Relaxed structures from a DFT study of these cases:
- octylphosphonic acid adsorbed on amorphous Si3N4 with 4.3 NH2 and 4.3 NH per nm²
- the reaction OctPO3H2 → C8H18O3P* + H* (by O-H scission, opening one of the surface's Si-N bonds; OctPO3H2 = octylphosphonic acid) on amorphous Si3N4 with 4.3 NH2 and 4.3 NH per nm²
- the reaction NH2* + OctPO3H2 → C8H18O3P* + NH3 (OctPO3H2 = octylphosphonic acid) on amorphous Si3N4 with 4.3 NH2 and 4.3 NH per nm²

They can include metastable forms and reference structures, such as a clean host or a free molecule. Learned potentials proposed many of the starting structures, and made any amorphous part.

A slab (C8H72N91O3PSi62), relaxed in r2SCAN+rVV10 with the first 78 atoms held:
237
Lattice="14.8504 0 0 -0.2059 15.6823 0 0 0 32.5" pbc="T T F"
H 13.02 4.703 6
H 5.492 12.544 6
H 11.577 2.737 6.169
H 2.224 5.796 6.18
H 4.048 10.578 6.169
H 9.546 13.637 6.18
H 4.895 0.087 6.398
H 6.408 2.757 6.418
H 12.217 7.928 6.398
H 13.73 10.598 6.418
H 0.223 4.558 6.589
H 7.545 12.399 6.589
H 4.157 3.87 6.727
H 11.479 11.711 6.727
H 0.017 7.137 6.786
H 7.34 14.978 6.786
Si 12.192 3.86 6.898
Si 4.664 11.701 6.898
H 9.923 7.277 7.009
H 2.395 15.118 7.009
H 13.265 0.943 7.178
H 5.736 8.784 7.178
N 12.342 7.451 7.282
N 4.814 15.292 7.282
H 1.965 1.413 7.474
N 8.97 2.868 7.483
N 0.587 4.529 7.536
Si 2.178 5.07 7.478
H 9.287 9.254 7.474
N 1.441 10.709 7.483
N 7.909 12.37 7.536
Si 9.501 12.911 7.478
N 3.631 4.099 7.553
H 8.647 6.42 7.608
H 5.314 6.986 7.606
N 10.953 11.94 7.553
H 1.118 14.262 7.608
H 12.636 14.827 7.606
Si 7.124 2.7 7.714
N 10.98 4.927 7.706
Si 14.446 10.541 7.714
N 3.452 12.768 7.706
N 5.484 6.014 7.828
N 12.807 13.855 7.828
Si 10.975 6.671 7.867
Si 13.918 7.426 7.882
Si 3.447 14.512 7.867
Si 6.389 15.267 7.882
N 8.33 5.551 8.019
N 0.802 13.392 8.019
N 13.073 3.293 8.276
N 5.545 11.134 8.276
N 2.119 1.667 8.433
Si 9.514 4.366 8.401
N 9.441 9.508 8.433
Si 1.986 12.207 8.401
N 6.909 1.189 8.522
Si 13.011 1.568 8.501
N 14.232 9.03 8.522
Si 5.483 9.41 8.501
Si 4.238 5.205 8.708
Si 11.56 13.046 8.708
Si 14.318 4.451 8.774
Si 6.811 5.541 8.783
N 2.79 6.118 8.84
Si 6.79 12.292 8.774
Si 14.133 13.382 8.783
N 10.112 13.959 8.84
Si 9.845 1.893 8.914
N 6.641 3.792 8.904
Si 2.317 9.734 8.914
N 13.964 11.633 8.904
N 11.346 1.037 8.985
N 3.818 8.878 8.985
N 14.023 6.166 9.137
N 6.495 14.007 9.137
N 10.729 7.092 9.543
N 3.201 14.934 9.543
Si 3.136 1.027 9.63
N 14.384 1.17 9.567
Si 0.961 2.192 9.619
Si 10.46 8.864 9.634
N 6.854 9.022 9.57
Si 8.286 10.037 9.611
N 9.867 3.386 9.783
Si 2.905 7.546 9.84
N 2.323 11.233 9.786
Si 10.211 15.383 9.84
N 9.022 0.709 9.887
N 1.502 8.55 9.892
N 4.62 1.686 9.999
Si 5.54 3.098 10.04
N 0.454 3.793 9.994
N 11.934 9.536 10.033
Si 12.872 10.933 10.036
N 7.784 11.645 9.979
Si 7.378 1.09 10.219
Si 14.706 8.927 10.216
N 4.68 4.539 10.344
N 6.416 6.4 10.316
N 12.005 12.372 10.337
N 13.736 14.229 10.313
N 2.146 1.863 10.812
Si 13.808 6.346 10.823
N 9.461 9.702 10.804
Si 6.275 14.188 10.826
Si 14.497 0.033 10.906
Si 6.99 7.882 10.905
N 6.778 2.482 11.1
Si 11.029 6.261 11.099
N 14.117 10.326 11.085
Si 3.49 14.098 11.107
N 13.685 7.953 11.244
N 6.352 0.112 11.255
N 12.517 5.336 11.284
N 4.988 13.168 11.288
Si 10.185 3.423 11.448
Si 2.631 11.247 11.447
Si 5.726 5.375 11.509
N 3.525 7.377 11.464
Si 13.062 13.195 11.501
N 10.785 15.185 11.483
Si 4.921 1.017 11.617
Si 0.705 4.341 11.621
N 0.401 5.977 11.595
N 8.427 7.314 11.619
Si 12.271 8.86 11.64
Si 8.029 12.189 11.592
N 7.722 13.834 11.635
N 0.884 15.145 11.623
N 9.942 5.103 11.715
N 11.716 2.665 11.823
N 4.159 10.487 11.803
N 2.426 12.926 11.77
N 3.541 15.511 12.145
N 2.309 4.331 12.249
N 11.092 7.668 12.154
Si 10.023 10.497 12.247
N 9.64 12.161 12.153
N 13.657 0.736 12.272
Si 11.902 0.949 12.297
Si 2.682 2.661 12.272
N 6.177 8.604 12.291
Si 4.425 8.786 12.281
Si 12.728 3.979 12.394
N 7.166 4.758 12.365
Si 8.527 5.782 12.413
Si 5.199 11.776 12.359
N 14.491 12.572 12.362
Si 0.984 13.616 12.434
N 9.083 2.65 12.499
Si 7.454 3.076 12.538
Si 3.11 5.925 12.547
H 0.551 6.47 12.471
N 1.548 10.476 12.526
N 6.865 11.303 12.52
Si 10.467 13.705 12.498
N 4.329 2.329 12.595
N 14.397 3.459 12.568
N 11.681 10.191 12.613
Si -0.097 10.884 12.559
H 7.728 14.254 12.558
Si 2.131 0.115 12.844
Si 9.477 7.942 12.84
N 4.762 5.667 12.9
N 12.099 13.484 12.884
Si 14.674 1.879 13.22
H 9.528 2.086 13.223
H 1.955 9.826 13.188
Si 7.208 9.755 13.223
N 1.602 1.699 13.319
N 8.964 9.53 13.306
H 4.808 2.611 13.445
H 11.83 10.164 13.614
H 5.101 5.191 13.723
H 12.345 12.904 13.675
N 2.14 6.508 13.83
N 11.184 0.957 13.857
N 12.164 4.534 13.93
N 9.029 6.616 13.875
N 3.848 8.82 13.927
N 1.464 14.478 13.881
N 6.75 2.53 14.034
N 14.15 10.216 14.03
N 4.724 12.09 14.008
O 9.68 14.088 13.965
H 12.126 5.537 14.05
H 3.8 12.491 14.117
H 2.313 7.426 14.215
H 10.934 0.086 14.297
H 6.898 1.555 14.266
H 3.995 9.742 14.329
H 11.651 1.574 14.512
H 1.716 5.855 14.469
H 9.671 6.179 14.522
H 4.246 8.122 14.543
H 5.388 12.655 14.528
H -0.022 9.761 14.623
H 13.519 10.758 14.602
H 2.01 14.099 14.64
H 12.567 4.091 14.744
N 13.988 1.804 14.805
H 7.04 3.087 14.829
N 6.855 9.947 14.912
O 10.637 11.942 15.019
H 13.786 0.857 15.101
H 7.871 11.531 15.062
O 8.1 12.501 15.12
P 9.6 12.989 15.135
H 5.918 10.233 15.166
H 1.419 11.794 15.339
H 14.162 13.101 15.412
H 12.196 14.493 15.361
H 14.56 2.242 15.516
H 7.184 9.204 15.516
H 10.663 0.197 16.413
C 1.506 11.804 16.433
H 3.249 10.508 16.48
C 14.222 13.168 16.506
C 12.176 14.602 16.452
H 1.712 9.647 16.581
H 2.099 12.691 16.689
C 9.67 13.901 16.689
H -0.028 14.067 16.7
H 12.811 15.467 16.68
H 14.38 11.044 16.835
H 8.687 14.354 16.841
C 2.24 10.553 16.894
H 12.209 12.485 16.858
C 10.762 14.954 16.91
C 0.113 11.95 17.039
C 12.819 13.367 17.072
H 9.751 13.096 17.427
H 2.322 10.523 17.983
H 10.779 15.186 17.98
H 0.197 12.012 18.131
H 12.866 13.475 18.163

A slab (C8H75N92O3PSi62), relaxed in r2SCAN+rVV10 with the first 78 atoms held:
241
Lattice="14.8504 0 0 -0.2059 15.6823 0 0 0 32.5" pbc="T T F"
H 13.02 4.703 6
H 5.492 12.544 6
H 11.577 2.737 6.169
H 2.224 5.796 6.18
H 4.048 10.578 6.169
H 9.546 13.637 6.18
H 4.895 0.087 6.398
H 6.408 2.757 6.418
H 12.217 7.928 6.398
H 13.73 10.598 6.418
H 0.223 4.558 6.589
H 7.545 12.399 6.589
H 4.157 3.87 6.727
H 11.479 11.711 6.727
H 0.017 7.137 6.786
H 7.34 14.978 6.786
Si 12.192 3.86 6.898
Si 4.664 11.701 6.898
H 9.923 7.277 7.009
H 2.395 15.118 7.009
H 13.265 0.943 7.178
H 5.736 8.784 7.178
N 12.342 7.451 7.282
N 4.814 15.292 7.282
H 1.965 1.413 7.474
N 8.97 2.868 7.483
N 0.587 4.529 7.536
Si 2.178 5.07 7.478
H 9.287 9.254 7.474
N 1.441 10.709 7.483
N 7.909 12.37 7.536
Si 9.501 12.911 7.478
N 3.631 4.099 7.553
H 8.647 6.42 7.608
H 5.314 6.986 7.606
N 10.953 11.94 7.553
H 1.118 14.262 7.608
H 12.636 14.827 7.606
Si 7.124 2.7 7.714
N 10.98 4.927 7.706
Si 14.446 10.541 7.714
N 3.452 12.768 7.706
N 5.484 6.014 7.828
N 12.807 13.855 7.828
Si 10.975 6.671 7.867
Si 13.918 7.426 7.882
Si 3.447 14.512 7.867
Si 6.389 15.267 7.882
N 8.33 5.551 8.019
N 0.802 13.392 8.019
N 13.073 3.293 8.276
N 5.545 11.134 8.276
N 2.119 1.667 8.433
Si 9.514 4.366 8.401
N 9.441 9.508 8.433
Si 1.986 12.207 8.401
N 6.909 1.189 8.522
Si 13.011 1.568 8.501
N 14.232 9.03 8.522
Si 5.483 9.41 8.501
Si 4.238 5.205 8.708
Si 11.56 13.046 8.708
Si 14.318 4.451 8.774
Si 6.811 5.541 8.783
N 2.79 6.118 8.84
Si 6.79 12.292 8.774
Si 14.133 13.382 8.783
N 10.112 13.959 8.84
Si 9.845 1.893 8.914
N 6.641 3.792 8.904
Si 2.317 9.734 8.914
N 13.964 11.633 8.904
N 11.346 1.037 8.985
N 3.818 8.878 8.985
N 14.023 6.166 9.137
N 6.495 14.007 9.137
N 10.729 7.092 9.543
N 3.201 14.934 9.543
Si 3.142 1.027 9.628
N 14.391 1.193 9.558
Si 0.971 2.21 9.615
Si 10.459 8.869 9.626
N 6.858 9.005 9.561
Si 8.283 10.028 9.62
N 9.86 3.392 9.786
Si 2.898 7.545 9.846
N 2.32 11.231 9.79
Si 10.223 15.384 9.834
N 9.03 0.711 9.895
N 1.495 8.554 9.892
N 4.63 1.68 9.999
Si 5.545 3.095 10.041
N 0.455 3.809 9.999
N 11.936 9.538 9.98
Si 12.85 10.947 10.029
N 7.772 11.627 9.995
Si 7.382 1.085 10.217
Si 14.698 8.924 10.221
N 4.678 4.532 10.343
N 6.422 6.38 10.318
N 11.996 12.388 10.335
N 13.717 14.264 10.29
N 2.157 1.879 10.803
Si 13.812 6.336 10.821
N 9.471 9.694 10.814
Si 6.274 14.184 10.823
Si 14.523 0.048 10.88
Si 6.976 7.87 10.901
N 6.797 2.485 11.096
Si 11.024 6.269 11.102
N 14.024 10.291 11.147
Si 3.503 14.099 11.097
N 13.664 7.937 11.217
N 6.363 0.111 11.258
N 12.519 5.33 11.313
N 4.985 13.167 11.267
Si 10.176 3.408 11.444
Si 5.722 5.361 11.514
N 3.502 7.37 11.468
Si 2.641 11.255 11.457
Si 13.038 13.24 11.485
N 10.843 15.196 11.451
Si 4.929 1.011 11.618
Si 0.719 4.356 11.624
N 0.397 5.991 11.625
N 8.429 7.305 11.611
Si 12.296 8.911 11.603
Si 8.02 12.174 11.622
N 7.721 13.812 11.588
N 0.915 15.166 11.575
N 11.704 2.622 11.796
N 9.966 5.092 11.761
N 4.172 10.508 11.832
N 2.436 12.939 11.755
N 3.551 15.512 12.139
N 2.316 4.328 12.237
N 11.102 7.68 12.158
N 9.625 12.161 12.243
N 13.704 0.745 12.261
Si 11.946 0.908 12.268
Si 2.698 2.668 12.261
Si 12.739 3.915 12.326
N 6.145 8.583 12.265
Si 4.388 8.788 12.288
Si 10.005 10.495 12.275
N 14.5 12.63 12.27
N 7.173 4.751 12.38
Si 8.524 5.782 12.43
Si 5.2 11.824 12.399
Si 0.996 13.643 12.382
N 9.091 2.653 12.526
Si 7.448 3.066 12.548
H 0.439 6.472 12.519
N 1.519 10.502 12.507
Si 10.425 13.746 12.533
H 7.85 14.298 12.468
N 4.342 2.332 12.587
N 14.397 3.465 12.56
Si 3.102 5.929 12.568
N 11.635 10.153 12.625
Si -0.108 10.96 12.554
N 6.863 11.303 12.579
Si 2.143 0.122 12.822
Si 9.45 7.967 12.838
N 4.756 5.646 12.891
N 12.078 13.488 12.887
Si 14.702 1.886 13.219
H 9.509 2.062 13.237
Si 7.143 9.717 13.229
H 1.922 9.895 13.218
N 1.618 1.701 13.308
N 8.917 9.543 13.314
H 4.808 2.614 13.442
H 12.184 10.569 13.377
H 11.904 7.337 13.745
H 12.413 12.988 13.699
H 5.111 5.266 13.755
N 9.466 14.309 13.83
N 11.37 0.876 13.911
N 2.211 6.424 13.938
N 9.01 6.642 13.873
N 3.739 8.797 13.887
N 1.442 14.49 13.85
N 6.749 2.496 14.032
N 12.194 4.348 13.967
H 11.368 4.94 13.959
N 4.789 12.422 13.961
H 1.858 7.361 14.069
N 13.997 10.617 14.063
H 3.862 12.805 14.083
H 6.832 1.508 14.24
H 9.437 15.262 14.151
H 1.549 5.763 14.322
H 11.284 15.644 14.337
H 3.736 7.936 14.418
H 4.155 9.531 14.449
H 14.147 9.663 14.415
H 8.904 13.666 14.363
H 11.978 1.486 14.456
H 11.974 3.521 14.512
O 14.494 7.933 14.538
H 9.573 6.303 14.639
H 1.994 14.106 14.603
H 13.174 5.008 14.729
O 12.039 7.163 14.719
H 5.049 11.835 14.743
N 14.016 1.888 14.812
N 6.494 9.643 14.829
H 14.25 11.293 14.773
H 7.018 3.024 14.852
H 6.266 8.703 15.131
H 14.096 0.997 15.29
O 13.898 5.589 15.341
P 13.523 7.096 15.294
H 14.432 2.599 15.404
H 7.629 12.481 15.353
H 7.105 10.059 15.522
H 9.567 10.948 15.532
H 11.469 9.346 15.612
H 7.846 14.892 16.148
H 6.185 14.292 16.189
C 7.691 12.745 16.418
H 9.78 13.272 16.467
C 9.637 11.131 16.612
H 11.74 11.601 16.603
C 7.179 14.165 16.621
C 11.522 9.459 16.698
H 13.663 9.743 16.706
H 7.018 12.042 16.924
C 9.115 12.527 16.923
C 13.306 7.632 16.999
H 10.805 8.734 17.106
H 8.978 10.387 17.081
C 11.068 10.866 17.067
C 12.92 9.105 17.195
H 12.559 6.976 17.454
H 14.258 7.417 17.494
H 7.129 14.417 17.683
H 9.15 12.71 18.004
H 11.148 11.018 18.151
H 12.984 9.329 18.265

A slab (H56N92Si62), relaxed in r2SCAN+rVV10 with the first 78 atoms held:
210
Lattice="14.8504 0 0 -0.2059 15.6823 0 0 0 32.5" pbc="T T F"
H 13.02 4.703 6
H 5.492 12.544 6
H 11.577 2.737 6.169
H 2.224 5.796 6.18
H 4.048 10.578 6.169
H 9.546 13.637 6.18
H 4.895 0.087 6.398
H 6.408 2.757 6.418
H 12.217 7.928 6.398
H 13.73 10.598 6.418
H 0.223 4.558 6.589
H 7.545 12.399 6.589
H 4.157 3.87 6.727
H 11.479 11.711 6.727
H 0.017 7.137 6.786
H 7.34 14.978 6.786
Si 12.192 3.86 6.898
Si 4.664 11.701 6.898
H 9.923 7.277 7.009
H 2.395 15.118 7.009
H 13.265 0.943 7.178
H 5.736 8.784 7.178
N 12.342 7.451 7.282
N 4.814 15.292 7.282
H 1.965 1.413 7.474
N 8.97 2.868 7.483
N 0.587 4.529 7.536
Si 2.178 5.07 7.478
H 9.287 9.254 7.474
N 1.441 10.709 7.483
N 7.909 12.37 7.536
Si 9.501 12.911 7.478
N 3.631 4.099 7.553
H 8.647 6.42 7.608
H 5.314 6.986 7.606
N 10.953 11.94 7.553
H 1.118 14.262 7.608
H 12.636 14.827 7.606
Si 7.124 2.7 7.714
N 10.98 4.927 7.706
Si 14.446 10.541 7.714
N 3.452 12.768 7.706
N 5.484 6.014 7.828
N 12.807 13.855 7.828
Si 10.975 6.671 7.867
Si 13.918 7.426 7.882
Si 3.447 14.512 7.867
Si 6.389 15.267 7.882
N 8.33 5.551 8.019
N 0.802 13.392 8.019
N 13.073 3.293 8.276
N 5.545 11.134 8.276
N 2.119 1.667 8.433
Si 9.514 4.366 8.401
N 9.441 9.508 8.433
Si 1.986 12.207 8.401
N 6.909 1.189 8.522
Si 13.011 1.568 8.501
N 14.232 9.03 8.522
Si 5.483 9.41 8.501
Si 4.238 5.205 8.708
Si 11.56 13.046 8.708
Si 14.318 4.451 8.774
Si 6.811 5.541 8.783
N 2.79 6.118 8.84
Si 6.79 12.292 8.774
Si 14.133 13.382 8.783
N 10.112 13.959 8.84
Si 9.845 1.893 8.914
N 6.641 3.792 8.904
Si 2.317 9.734 8.914
N 13.964 11.633 8.904
N 11.346 1.037 8.985
N 3.818 8.878 8.985
N 14.023 6.166 9.137
N 6.495 14.007 9.137
N 10.729 7.092 9.543
N 3.201 14.934 9.543
Si 3.139 1.027 9.628
N 14.388 1.168 9.56
Si 0.962 2.193 9.616
Si 10.461 8.867 9.628
N 6.86 9.009 9.56
Si 8.285 10.035 9.616
N 9.861 3.391 9.788
Si 2.902 7.545 9.838
N 2.334 11.232 9.788
Si 10.224 15.386 9.838
N 9.028 0.709 9.891
N 1.5 8.55 9.891
N 4.623 1.684 9.999
Si 5.543 3.096 10.039
N 0.448 3.791 9.996
N 11.945 9.525 9.998
Si 12.865 10.937 10.039
N 7.771 11.632 9.996
Si 7.382 1.084 10.216
Si 14.704 8.926 10.216
N 4.678 4.534 10.344
N 6.42 6.386 10.316
N 12 12.375 10.343
N 13.742 14.227 10.316
N 2.149 1.867 10.807
Si 13.798 6.344 10.823
N 9.471 9.708 10.807
Si 6.269 14.185 10.823
Si 14.514 0.032 10.897
Si 6.985 7.873 10.897
N 6.79 2.483 11.094
Si 11.022 6.259 11.101
N 14.112 10.324 11.094
Si 3.494 14.101 11.101
N 6.357 0.112 11.254
N 12.508 5.325 11.269
N 13.68 7.953 11.254
N 4.979 13.166 11.269
Si 10.185 3.417 11.45
Si 5.721 5.369 11.511
N 3.517 7.37 11.458
Si 2.657 11.258 11.451
Si 13.043 13.21 11.511
N 10.84 15.211 11.458
Si 4.926 1.013 11.615
Si 0.705 4.341 11.619
N 0.394 5.976 11.591
N 8.426 7.309 11.617
Si 12.248 8.855 11.615
Si 8.027 12.182 11.619
N 7.715 13.817 11.591
N 0.898 15.15 11.617
N 11.711 2.663 11.832
N 9.954 5.095 11.76
N 4.183 10.504 11.834
N 2.425 12.936 11.759
N 11.075 7.672 12.141
N 3.547 15.513 12.142
N 2.309 4.33 12.238
N 9.631 12.171 12.238
N 13.69 0.747 12.265
Si 11.939 0.947 12.274
Si 2.691 2.664 12.261
N 6.161 8.588 12.265
Si 4.411 8.789 12.274
Si 10.013 10.505 12.261
Si 12.738 3.983 12.398
N 7.164 4.753 12.376
Si 8.519 5.784 12.426
Si 5.21 11.825 12.398
N 14.486 12.594 12.377
Si 0.99 13.625 12.426
N 9.085 2.653 12.517
Si 7.447 3.069 12.541
Si 3.104 5.923 12.541
H 0.527 6.464 12.47
N 1.557 10.494 12.516
Si -0.082 10.91 12.541
Si 10.425 13.764 12.541
H 7.851 14.304 12.471
N 4.34 2.337 12.584
N 14.401 3.465 12.58
N 11.662 10.178 12.583
N 6.873 11.306 12.579
Si 2.143 0.118 12.84
Si 9.465 7.959 12.84
N 4.755 5.662 12.898
N 12.076 13.503 12.899
Si 14.695 1.882 13.223
H 9.497 2.062 13.23
Si 7.167 9.723 13.223
H 1.97 9.904 13.23
N 1.62 1.703 13.316
N 8.943 9.544 13.316
H 4.8 2.601 13.448
H 12.121 10.44 13.449
H 5.085 5.178 13.721
H 12.406 13.016 13.72
N 2.144 6.469 13.846
N 9.462 14.314 13.841
N 11.334 0.921 13.907
N 8.996 6.641 13.88
N 3.804 8.762 13.907
N 1.468 14.482 13.879
N 6.746 2.499 14.028
N 12.315 4.573 13.959
N 14.068 10.341 14.029
N 4.788 12.419 13.958
H 11.394 4.971 14.077
H 3.873 12.83 14.07
H 6.831 1.507 14.22
H 2.161 7.416 14.189
H 14.153 9.35 14.222
H 9.493 15.258 14.191
H 11.585 0.078 14.413
H 11.743 1.696 14.421
H 1.593 5.823 14.385
H 4.047 7.918 14.414
H 4.214 9.536 14.422
H 8.928 13.665 14.394
H 9.561 6.265 14.626
H 2.031 14.106 14.627
H 12.57 3.991 14.746
H 5.035 11.84 14.749
N 14.051 1.817 14.831
H 7.06 3.008 14.845
N 6.521 9.657 14.83
H 14.38 10.852 14.845
H 13.918 0.869 15.166
H 6.385 8.709 15.162
H 14.649 2.292 15.497
H 7.119 10.129 15.498
